Relaxed structures from a DFT study of interstitial O in amorphous In-Ga-Zn oxide (In:Ga:Zn = 5:1:3)

They can include metastable forms and reference structures, such as a clean host or a free molecule. Learned potentials proposed many of the starting structures, and made any amorphous part.

A periodic cell (Ga8In40O97Zn24, charge -2), relaxed in HSE06:
169
Lattice="12.8931 0 0 0 12.8931 0 0 0 12.8931" pbc="T T T"
O 3.88 4.06 0.028
In 9.76 8.404 0.079
In 1.023 10.523 0.091
In 5.708 10.216 0.161
O 11.471 1.399 0.359
O 1.458 2.567 0.43
In 6.379 6.783 0.418
Zn 2.692 5.613 0.477
O 4.723 11.954 0.61
O 8.814 12.496 0.611
O 1.948 12.289 0.717
Zn 0.237 4.05 0.782
O 4.247 6.869 0.76
O 6.081 1.94 0.972
Zn 7.977 1.323 1.246
O 8.292 7.165 1.177
O 0.117 9.16 1.214
In 3.336 2.415 1.286
O 9.37 2.748 1.269
O 6.969 4.764 1.253
In 9.156 4.906 1.411
O 0.987 5.735 1.395
O 7.226 10.116 1.552
O 4.581 9.555 1.839
Zn 0.853 7.556 1.952
O 9.945 9.301 2.043
O 10.619 6.19 2.148
In 8.847 11.2 2.252
In 3.685 11.871 2.346
In 11.086 1.769 2.429
Ga 4.187 7.827 2.406
O 3.889 1.007 2.627
O 12.352 3.552 2.578
Zn 11.78 9.445 2.672
O 2.565 3.582 2.876
Zn 5.612 1.666 3.036
O 2.466 7.844 2.977
O 12.881 0.843 3.106
O 7.324 0.866 3.066
O 5.484 6.638 3.054
In 9.156 7.477 3.183
O 9.944 12.789 3.209
In 6.622 4.95 3.317
In 12.178 5.547 3.385
In 6.201 9.849 3.383
O 12.464 7.724 3.549
O 8.628 5.249 3.554
O 2.312 11.203 3.727
In 1.048 2.529 3.761
O 5.38 3.438 3.915
O 5.145 11.605 3.995
Ga 8.59 1.345 4.241
O 10.093 2.389 4.155
Zn 3.589 4.347 4.22
O 11.9 10.651 4.231
O 8.083 10.807 4.203
O 7.338 8.162 4.295
O 4.617 8.735 4.287
Zn 2.792 9.43 4.305
In 0.51 12.268 4.503
O 0.984 5.389 4.661
Zn 2.07 6.914 4.685
O 2.17 0.972 4.904
Ga 5.499 7.223 4.956
O 10.059 8.174 5.017
In 10.224 11.866 5.085
In 9.422 4.093 5.214
O 11.197 5.139 5.247
O 3.817 6.125 5.234
O 7.734 2.828 5.328
Zn 6.63 12.144 5.284
In 12.25 8.665 5.409
O 6.505 5.59 5.458
O 1.533 8.582 5.547
In 3.443 12.17 5.468
O 8.404 0.192 5.693
In 8.311 9.315 5.81
O 0.629 2.99 5.852
O 11.798 0.067 5.967
O 3.715 3.589 6.129
In 5.892 3.601 6.061
O 5.106 0.298 6.193
Zn 10.196 6.717 6.346
O 1.471 11.727 6.297
Zn 2.404 2.147 6.417
In 0.149 5.142 6.557
O 3.747 10.36 6.626
In 11.967 2.029 6.749
O 5.764 7.955 6.721
O 9.566 10.778 6.745
O 6.803 10.687 6.753
Ga 3.598 5.307 6.903
Zn 8.247 1.682 6.989
O 10.018 2.644 7.04
O 8.993 5.31 6.99
O 12.022 7.027 7.012
O 12.469 9.9 7.044
In 1.752 9.788 7.247
In 7.177 6.447 7.32
Ga 5.309 9.677 7.271
O 8.639 8.036 7.485
Zn 12.688 11.936 7.549
O 2.002 5.711 7.619
O 6.323 2.363 7.674
Ga 4.977 1.043 7.842
O 5.235 5.157 7.768
Zn 10.824 10.077 7.998
Zn 8.155 11.68 7.955
O 3.148 1.37 8.063
O 12.205 4.003 8.15
O 12.695 1.06 8.47
O 8.594 0.657 8.648
In 10.015 4.102 8.559
Zn 11.665 7.264 8.889
O 2.2 8.494 8.872
O 1.218 11.253 8.899
O 5.183 9.787 9.133
O 11.272 11.634 9.135
In 1.858 0.269 9.25
O 5.803 0.398 9.326
In 10.631 0.669 9.354
O 8.057 4.018 9.438
O 6.945 6.84 9.375
In 8.686 8.629 9.512
O 10.766 8.862 9.474
In 2.085 6.415 9.644
O 8.163 10.62 9.602
In 7.087 2.102 9.726
In 5.413 5.2 9.827
O 10.343 5.816 9.791
In 0.1 3.297 10.007
Zn 5.531 8.145 10.032
Zn 5.358 11.54 9.951
O 10.815 2.662 10.111
O 2.018 4.248 10.099
O 0.032 6.586 10.155
O 4.103 6.745 10.236
In 2.308 10.026 10.198
O 3.353 11.937 10.326
O 5.215 3.249 10.502
In 8.361 5.7 10.73
Zn 11.564 10.44 10.706
O 1.288 1.592 10.768
O 9.807 0.363 11.224
In 3.135 2.933 11.175
O 0.351 9.471 11.195
O 8.625 7.71 11.35
In 8.486 11.639 11.408
Ga 11.245 5.591 11.454
O 6.435 11.764 11.646
O 7.699 2.264 11.722
O 6.489 5.445 11.671
Ga 0.237 7.691 11.669
O 12.351 4.197 11.845
O 1.937 7.016 11.939
In 9.862 2.48 12.041
O 5.707 8.441 12
Zn 3.645 7.986 12.133
O 10.047 10.342 12.074
O 9.643 4.763 12.21
O 2.954 9.849 12.167
O 12.511 11.922 12.2
Zn 3.305 12.347 12.186
O 3.894 1.35 12.252
O 11.463 7.22 12.339
Zn 5.713 0.504 12.618
In 6.105 3.559 12.57
In 0.559 0.844 12.74
Zn 10.732 12.438 12.807
